Relaxed structures from a DFT study of one Zn atom on free-standing monolayer 1H-WS2 with two neighbouring S vacancies in the upper face

They can include metastable forms and reference structures, such as a clean host or a free molecule. Learned potentials proposed many of the starting structures, and made any amorphous part.

A slab (S52W27Zn), relaxed in r2SCAN+rVV10:
80
Lattice="14.2655 8.2362 0 -14.2655 8.2362 0 0 0 17" pbc="T T F"
S -0.802 1.407 6.751
S 2.381 1.408 6.896
S -2.399 4.117 6.906
S 0.807 4.105 6.917
S -10.291 6.865 6.932
S 10.295 9.627 6.909
S -0.804 12.339 6.943
S 2.392 12.33 6.931
S -2.382 15.095 6.885
S 0.766 15.1 6.914
S -5.556 4.123 6.969
S 3.971 4.117 6.985
S -7.134 6.872 6.987
S -3.971 6.87 6.981
S -0.797 6.869 6.961
S 2.381 6.854 6.98
S 5.55 6.857 6.996
S 8.714 6.86 6.974
S -8.72 9.616 6.992
S -5.549 9.616 7.004
S -2.384 9.611 6.988
S 0.79 9.603 6.98
S 3.968 9.595 6.985
S 7.133 9.606 6.979
S -7.13 12.353 7.001
S -3.952 12.361 6.996
S 5.55 12.35 6.978
W -2.318 2.248 8.403
W 0.718 2.224 8.404
W -11.913 7.807 8.431
W 13.426 7.909 8.357
W 3.933 2.283 8.535
W -7.134 5.036 8.541
W -3.958 5.018 8.521
W -0.798 4.997 8.48
W 2.367 5.01 8.529
W -8.736 7.779 8.54
W -2.377 7.771 8.541
W 0.79 7.764 8.536
W 7.144 7.782 8.549
W 10.339 7.798 8.49
W -0.792 10.529 8.54
W 2.379 10.523 8.535
W 5.551 10.521 8.544
W 8.735 10.527 8.523
W 0.801 13.245 8.467
W -2.34 13.311 8.524
W 3.941 13.276 8.514
W 5.546 5.028 8.56
W 8.729 5.044 8.553
W -5.55 7.777 8.557
W 3.959 7.769 8.554
W -7.138 10.525 8.565
W -3.955 10.531 8.56
S 2.239 1.336 10.046
S -2.333 4.024 10.027
S 0.733 4.007 10.026
S 11.993 6.977 10.048
S 10.407 9.616 10.035
S -5.535 4.112 10.094
S 3.937 4.102 10.109
S 7.141 4.125 10.123
S -3.952 6.839 10.103
S -0.793 6.814 10.078
S 2.361 6.836 10.104
S -10.384 6.877 10.061
S -7.15 6.862 10.11
S 5.555 6.865 10.116
S 8.766 6.892 10.091
S -8.751 9.603 10.11
S -5.545 9.61 10.124
S -2.366 9.605 10.111
S 0.792 9.601 10.098
S 3.96 9.61 10.108
S 7.158 9.617 10.103
S -3.926 12.39 10.103
S -0.765 12.401 10.087
S 2.362 12.381 10.08
S 5.53 12.366 10.091
Zn 0.654 15.186 10.249

A slab (S52W27Zn), relaxed in r2SCAN+rVV10:
80
Lattice="14.2655 8.2362 0 -14.2655 8.2362 0 0 0 17" pbc="T T F"
S -0.793 1.331 6.544
S 0.758 15.117 6.545
S 2.399 1.383 6.602
S -2.385 4.097 6.629
S 0.811 4.115 6.606
S -10.295 6.878 6.606
S 10.331 9.629 6.646
S -0.76 12.366 6.647
S 2.357 12.356 6.629
S -2.369 15.103 6.617
S -5.538 4.119 6.682
S 3.976 4.117 6.679
S -7.128 6.87 6.682
S -3.957 6.862 6.687
S -0.787 6.873 6.666
S 2.387 6.862 6.682
S 5.553 6.866 6.694
S 8.721 6.866 6.675
S -8.711 9.618 6.679
S -5.541 9.609 6.694
S -2.365 9.618 6.685
S 0.8 9.614 6.682
S 3.966 9.612 6.687
S 7.148 9.613 6.684
S -7.13 12.354 6.692
S -3.957 12.353 6.675
S 5.56 12.352 6.666
W 0.739 2.25 8.092
W -11.945 7.748 8.091
W 13.516 7.802 8.145
W -2.281 2.271 8.163
W -7.13 5.038 8.238
W -3.943 5.017 8.238
W -0.783 5.003 8.191
W 2.371 5.011 8.228
W -8.739 7.781 8.227
W -2.367 7.779 8.243
W 0.799 7.776 8.238
W 7.147 7.784 8.248
W 10.336 7.789 8.208
W -10.307 10.52 8.231
W -3.95 10.531 8.248
W -0.773 10.546 8.238
W 2.375 10.546 8.238
W 5.555 10.531 8.243
W 8.748 10.527 8.238
W -5.535 13.275 8.241
W -2.35 13.29 8.209
W 3.942 13.29 8.191
W 0.829 13.359 8.164
W 5.549 5.033 8.254
W -5.544 7.776 8.253
W 3.964 7.781 8.253
W -7.131 10.523 8.254
S 0.748 4.014 9.736
S -10.413 6.875 9.736
S 11.934 6.889 9.732
S -12.008 9.538 9.714
S -5.534 4.117 9.801
S -2.312 4.052 9.764
S 3.947 4.104 9.803
S -3.945 6.85 9.806
S -0.782 6.828 9.782
S 2.37 6.841 9.803
S -7.154 6.865 9.802
S 5.556 6.869 9.814
S 8.755 6.88 9.794
S -8.737 9.599 9.803
S -5.537 9.61 9.813
S -2.355 9.622 9.805
S 0.8 9.619 9.802
S 3.961 9.628 9.806
S 7.156 9.619 9.805
S 10.414 9.613 9.757
S -7.122 12.359 9.813
S -3.929 12.376 9.794
S -0.731 12.446 9.757
S 2.355 12.442 9.765
S 5.524 12.378 9.782
Zn -14.064 8.348 10.456

A slab (S52W27Zn), relaxed in r2SCAN+rVV10:
80
Lattice="14.2655 8.2362 0 -14.2655 8.2362 0 0 0 17" pbc="T T F"
Zn 13.337 7.71 5.433
S -0.823 1.373 8.19
S 0.771 15.083 8.19
S 2.364 1.372 8.324
S -2.404 4.115 8.349
S 0.798 4.106 8.348
S -10.316 6.884 8.348
S 11.901 6.878 8.296
S 2.356 12.343 8.349
S -5.56 4.123 8.413
S 3.961 4.103 8.437
S -7.146 6.879 8.425
S -3.978 6.875 8.425
S -0.802 6.876 8.402
S 2.379 6.853 8.425
S 5.548 6.855 8.448
S 8.724 6.87 8.423
S -8.737 9.625 8.437
S -5.56 9.623 8.448
S -2.386 9.621 8.425
S 0.785 9.605 8.413
S 3.96 9.599 8.425
S 7.133 9.606 8.425
S 10.3 9.63 8.357
S 5.548 12.35 8.401
S -3.96 12.366 8.423
S -0.781 12.351 8.357
S 7.128 4.122 8.452
W 13.536 7.822 9.737
W 0.693 2.212 9.826
W -12.009 7.74 9.826
W -2.308 2.254 9.851
W -0.8 5 9.918
W 10.37 7.81 9.928
W -2.322 13.322 9.928
W 3.925 13.289 9.918
W 0.792 13.356 9.851
W 3.903 2.26 9.98
W -7.147 5.04 9.975
W -3.963 5.023 9.964
W 2.356 5.003 9.972
W 5.536 5.025 10.011
W 8.736 5.05 9.995
W -8.761 7.785 9.971
W -5.561 7.783 9.998
W -2.381 7.781 9.981
W 0.785 7.772 9.975
W 3.954 7.775 9.998
W 7.147 7.784 9.996
W -7.151 10.528 10.011
W -3.956 10.543 9.996
W -0.785 10.547 9.969
W 2.363 10.539 9.964
W 5.543 10.529 9.981
W 8.736 10.529 9.969
S 2.147 1.246 11.445
S 12.097 6.991 11.431
S -2.333 4.035 11.471
S 0.725 3.993 11.461
S -5.546 4.119 11.533
S -3.959 6.848 11.543
S -0.797 6.821 11.517
S 2.354 6.837 11.544
S -10.451 6.877 11.461
S -7.173 6.866 11.544
S 8.789 6.899 11.53
S -2.362 9.626 11.545
S 0.788 9.62 11.533
S 3.946 9.629 11.543
S 7.15 9.623 11.545
S 10.421 9.618 11.479
S -3.902 12.408 11.53
S 2.322 12.444 11.471
S 5.503 12.381 11.517
S -0.732 12.462 11.479
S 3.916 4.084 11.553
S 7.141 4.129 11.567
S 5.549 6.868 11.563
S -8.776 9.596 11.553
S -5.548 9.618 11.563

A slab (S52W27Zn), relaxed in r2SCAN+rVV10:
80
Lattice="14.2655 8.2362 0 -14.2655 8.2362 0 0 0 17" pbc="T T F"
Zn -13.327 8.751 5.378
S -0.825 1.363 8.25
S 0.77 15.073 8.251
S -2.403 4.108 8.405
S 0.8 4.103 8.397
S -10.311 6.875 8.397
S 11.91 6.875 8.353
S -11.894 9.603 8.379
S 10.305 9.624 8.415
S -0.777 12.346 8.415
S 2.358 12.335 8.406
S -5.557 4.117 8.468
S 3.965 4.096 8.492
S 7.132 4.116 8.507
S 2.382 6.848 8.479
S 5.552 6.849 8.503
S -7.143 6.873 8.479
S -3.975 6.87 8.48
S -0.799 6.871 8.456
S 8.728 6.864 8.478
S -8.734 9.619 8.492
S -5.557 9.618 8.503
S -2.383 9.616 8.481
S 0.789 9.599 8.468
S 3.963 9.593 8.48
S 7.137 9.599 8.481
S 5.552 12.342 8.456
S -3.956 12.361 8.478
W -0.723 16.053 9.8
W 0.697 2.206 9.874
W -2.306 2.25 9.911
W -12.004 7.734 9.874
W 0.797 13.348 9.911
W 3.906 2.253 10.038
W -7.144 5.034 10.03
W -3.96 5.018 10.02
W -0.798 4.995 9.972
W 2.359 4.996 10.024
W -8.758 7.779 10.024
W -2.378 7.776 10.036
W 0.788 7.766 10.03
W 10.374 7.804 9.984
W -0.782 10.541 10.025
W 2.366 10.532 10.02
W 5.546 10.523 10.036
W 8.739 10.523 10.025
W -2.319 13.316 9.984
W 3.928 13.282 9.972
W 5.539 5.019 10.066
W 8.739 5.044 10.05
W -5.558 7.777 10.053
W 3.958 7.768 10.053
W 7.15 7.778 10.051
W -7.148 10.522 10.066
W -3.953 10.538 10.051
S -2.33 4.033 11.528
S 0.727 3.985 11.512
S -10.449 6.871 11.512
S 12.1 6.985 11.487
S -12.117 9.475 11.498
S 10.423 9.612 11.537
S 2.329 12.436 11.528
S -0.729 12.454 11.537
S -5.544 4.113 11.589
S 3.918 4.078 11.608
S 7.144 4.123 11.623
S -3.956 6.843 11.599
S -0.794 6.815 11.571
S 2.357 6.83 11.597
S -7.171 6.86 11.597
S 5.553 6.862 11.618
S 8.792 6.893 11.586
S -8.773 9.588 11.608
S -5.545 9.612 11.618
S -2.359 9.62 11.6
S 0.791 9.612 11.589
S 3.95 9.622 11.599
S 7.153 9.617 11.6
S -3.899 12.402 11.586
S 5.506 12.375 11.571

A slab (S52W27Zn), relaxed in r2SCAN+rVV10:
80
Lattice="14.2655 8.2362 0 -14.2655 8.2362 0 0 0 17" pbc="T T F"
Zn 0.798 12.994 5.441
S -0.82 1.364 8.188
S 0.772 15.085 8.183
S 2.367 1.367 8.315
S -2.399 4.111 8.342
S 0.802 4.103 8.339
S -10.309 6.881 8.338
S 11.911 6.88 8.292
S -0.783 12.348 8.346
S 2.367 12.338 8.337
S -5.554 4.12 8.405
S 3.965 4.099 8.429
S 7.133 4.119 8.443
S 2.384 6.85 8.416
S -7.14 6.877 8.417
S -3.973 6.872 8.416
S -0.797 6.873 8.392
S 5.553 6.851 8.439
S 8.729 6.867 8.415
S -8.733 9.622 8.429
S -5.555 9.621 8.439
S -2.382 9.618 8.416
S 0.79 9.601 8.401
S 3.966 9.596 8.414
S 7.139 9.603 8.417
S 10.306 9.626 8.351
S 5.555 12.347 8.393
S -3.955 12.365 8.415
W 13.542 7.819 9.741
W 0.697 2.209 9.817
W -2.303 2.251 9.845
W -12.002 7.734 9.816
W 0.799 13.35 9.833
W -0.795 4.998 9.91
W 10.373 7.807 9.921
W -2.319 13.321 9.921
W 3.931 13.287 9.91
W 3.906 2.255 9.971
W -7.141 5.037 9.967
W -3.957 5.02 9.957
W 2.36 4.999 9.962
W 5.54 5.021 10.002
W 8.74 5.047 9.987
W -8.755 7.782 9.963
W -5.555 7.78 9.989
W -2.376 7.779 9.972
W 0.79 7.769 9.966
W 3.959 7.771 9.988
W 7.152 7.781 9.988
W -7.147 10.525 10.003
W -3.951 10.541 9.987
W -0.779 10.545 9.959
W 2.368 10.536 9.954
W 5.548 10.526 9.972
W 8.741 10.526 9.961
S 2.15 1.24 11.436
S 12.098 6.987 11.426
S -2.328 4.033 11.464
S 0.729 3.99 11.452
S -5.541 4.116 11.526
S 3.92 4.079 11.544
S -3.954 6.846 11.535
S -0.792 6.819 11.508
S 2.358 6.834 11.534
S -10.444 6.873 11.452
S -7.167 6.863 11.535
S 8.792 6.896 11.523
S -8.772 9.593 11.544
S -2.356 9.624 11.535
S 0.793 9.617 11.523
S 3.95 9.626 11.534
S 7.154 9.62 11.536
S 10.425 9.615 11.473
S -3.897 12.405 11.523
S 2.327 12.441 11.459
S 5.508 12.378 11.508
S -0.723 12.46 11.468
S 7.145 4.126 11.559
S 5.553 6.865 11.554
S -5.543 9.616 11.554
